Relaxed surfaces of CoPtPd (P3m1)

Miller indices refer to the conventional cell with roughly a = 2.7 Å, c = 6.5 Å. A slab's termination, or an adsorbate's site, needn't be the most stable one. Unless it was free, the lattice is the bulk crystal's, which may come from another functional.

A (0001) slab (4 Co, 4 Pd and 4 Pt atoms), relaxed in r2SCAN with the first 6 atoms held:
12
Lattice="2.7091 0 0 -1.3545 2.3461 0 0 0 38.251" pbc="T T F"
Pt 1.355 0.782 5.894
Co 0 0 7.983
Pd 0 1.564 10.075
Pt 1.355 0.782 12.485
Co 0 0 14.593
Pd 0 1.564 16.666
Pt 1.355 0.782 19.087
Co 0 0 21.19
Pd 0 1.564 23.278
Pt 1.355 0.782 25.691
Co 0 0 27.806
Pd 0 1.564 29.867

A (0001) slab with O added as an adsorbate (28 Co, 1 O, 28 Pd and 28 Pt atoms, net moment 0.1 μB), relaxed in r2SCAN with the first 42 atoms held:
85
Lattice="-1.3545 7.0384 0 -6.7727 2.3461 0 0 0 38.251" pbc="T T F"
Pt -1.355 0.782 5.894
Pt -5.418 3.128 5.894
Pt -2.709 3.128 5.894
Pt -6.773 5.474 5.894
Pt -4.064 5.474 5.894
Pt -1.355 5.474 5.894
Pt -5.418 7.82 5.894
Co 0 0 7.983
Co -4.064 2.346 7.983
Co -1.355 2.346 7.983
Co -5.418 4.692 7.983
Co -2.709 4.692 7.983
Co -6.773 7.038 7.983
Co -4.064 7.038 7.983
Pd -2.709 1.564 10.075
Pd -6.773 3.91 10.075
Pd -4.064 3.91 10.075
Pd -1.355 3.91 10.075
Pd -5.418 6.256 10.075
Pd -2.709 6.256 10.075
Pd -6.773 8.602 10.075
Pt -1.355 0.782 12.485
Pt -5.418 3.128 12.485
Pt -2.709 3.128 12.485
Pt -6.773 5.474 12.485
Pt -4.064 5.474 12.485
Pt -1.355 5.474 12.485
Pt -5.418 7.82 12.485
Co 0 0 14.593
Co -4.064 2.346 14.593
Co -1.355 2.346 14.593
Co -5.418 4.692 14.593
Co -2.709 4.692 14.593
Co -6.773 7.038 14.593
Co -4.064 7.038 14.593
Pd -2.709 1.564 16.666
Pd -6.773 3.91 16.666
Pd -4.064 3.91 16.666
Pd -1.355 3.91 16.666
Pd -5.418 6.256 16.666
Pd -2.709 6.256 16.666
Pd -6.773 8.602 16.666
Pt -1.355 0.782 19.088
Pt -5.418 3.128 19.087
Pt -2.709 3.128 19.087
Pt -6.773 5.474 19.088
Pt -4.064 5.474 19.087
Pt -1.354 5.474 19.088
Pt -5.418 7.82 19.088
Co -4.063 2.347 21.196
Co -1.352 2.346 21.197
Co -5.418 4.691 21.196
Co -2.71 4.693 21.196
Co -6.773 7.038 21.196
Co -4.065 7.04 21.197
Co -1.356 7.036 21.197
Pd -2.708 1.566 23.285
Pd -6.772 3.909 23.285
Pd -4.064 3.91 23.293
Pd -1.355 3.909 23.287
Pd -5.417 6.256 23.287
Pd -2.711 6.256 23.285
Pd -6.773 8.603 23.287
Pt -1.355 0.782 25.7
Pt -5.416 3.127 25.714
Pt -2.71 3.131 25.714
Pt -6.776 5.474 25.694
Pt -4.066 5.473 25.714
Pt -1.353 5.477 25.694
Pt -5.417 7.818 25.694
Co -0.008 0.01 27.828
Co -3.991 2.278 27.813
Co -1.359 2.334 27.828
Co -5.513 4.664 27.813
Co -2.686 4.789 27.813
Co -6.773 7.038 27.806
Co -4.05 7.04 27.828
Pd -4.064 3.91 29.802
Pd -1.358 3.927 29.86
Pd -5.431 6.245 29.86
Pd -6.757 8.597 29.86
Pd -2.728 1.566 29.954
Pd -6.762 3.926 29.954
Pd -2.701 6.239 29.954
O -1.355 0.782 31.246

A (0001) slab with O added as an adsorbate (28 Co, 1 O, 28 Pd and 28 Pt atoms, net moment 0.5 μB), relaxed in r2SCAN with the first 42 atoms held:
85
Lattice="-1.3545 7.0384 0 -6.7727 2.3461 0 0 0 38.251" pbc="T T F"
Pt -1.355 0.782 5.894
Pt -5.418 3.128 5.894
Pt -2.709 3.128 5.894
Pt -6.773 5.474 5.894
Pt -4.064 5.474 5.894
Pt -1.355 5.474 5.894
Pt -5.418 7.82 5.894
Co 0 0 7.983
Co -4.064 2.346 7.983
Co -1.355 2.346 7.983
Co -5.418 4.692 7.983
Co -2.709 4.692 7.983
Co -6.773 7.038 7.983
Co -4.064 7.038 7.983
Pd -2.709 1.564 10.075
Pd -6.773 3.91 10.075
Pd -4.064 3.91 10.075
Pd -1.355 3.91 10.075
Pd -5.418 6.256 10.075
Pd -2.709 6.256 10.075
Pd -6.773 8.602 10.075
Pt -1.355 0.782 12.485
Pt -5.418 3.128 12.485
Pt -2.709 3.128 12.485
Pt -6.773 5.474 12.485
Pt -4.064 5.474 12.485
Pt -1.355 5.474 12.485
Pt -5.418 7.82 12.485
Co 0 0 14.593
Co -4.064 2.346 14.593
Co -1.355 2.346 14.593
Co -5.418 4.692 14.593
Co -2.709 4.692 14.593
Co -6.773 7.038 14.593
Co -4.064 7.038 14.593
Pd -2.709 1.564 16.666
Pd -6.773 3.91 16.666
Pd -4.064 3.91 16.666
Pd -1.355 3.91 16.666
Pd -5.418 6.256 16.666
Pd -2.709 6.256 16.666
Pd -6.773 8.602 16.666
Pt -1.355 0.782 19.088
Pt -5.418 3.128 19.088
Pt -2.709 3.128 19.084
Pt -6.772 5.474 19.089
Pt -4.064 5.475 19.089
Pt -1.354 5.474 19.088
Pt -5.419 7.82 19.089
Co 0 0 21.194
Co -4.059 2.349 21.196
Co -1.359 2.349 21.196
Co -5.412 4.689 21.197
Co -2.709 4.687 21.196
Co -6.778 7.034 21.197
Co -4.064 7.045 21.197
Pd -2.708 1.566 23.295
Pd -6.772 3.91 23.281
Pd -4.062 3.908 23.295
Pd -1.357 3.91 23.295
Pd -5.418 6.256 23.283
Pd -2.709 6.256 23.281
Pd -6.773 8.602 23.281
Pt -1.353 0.784 25.697
Pt -5.417 3.125 25.697
Pt -6.777 5.481 25.693
Pt -4.067 5.468 25.693
Pt -1.357 5.475 25.697
Pt -5.411 7.821 25.693
Pt -2.709 3.128 25.757
Co 0 0 27.807
Co -4.127 2.292 27.823
Co -1.276 2.318 27.823
Co -5.47 4.684 27.816
Co -2.724 4.774 27.823
Co -4.031 6.997 27.816
Co -6.754 7.087 27.816
Pd -2.715 1.57 29.841
Pd -4.056 3.913 29.841
Pd -1.356 3.902 29.841
Pd -5.418 6.256 29.846
Pd -6.775 3.945 29.959
Pd -2.738 6.237 29.959
Pd -6.741 8.587 29.959
O 0 0 31.232
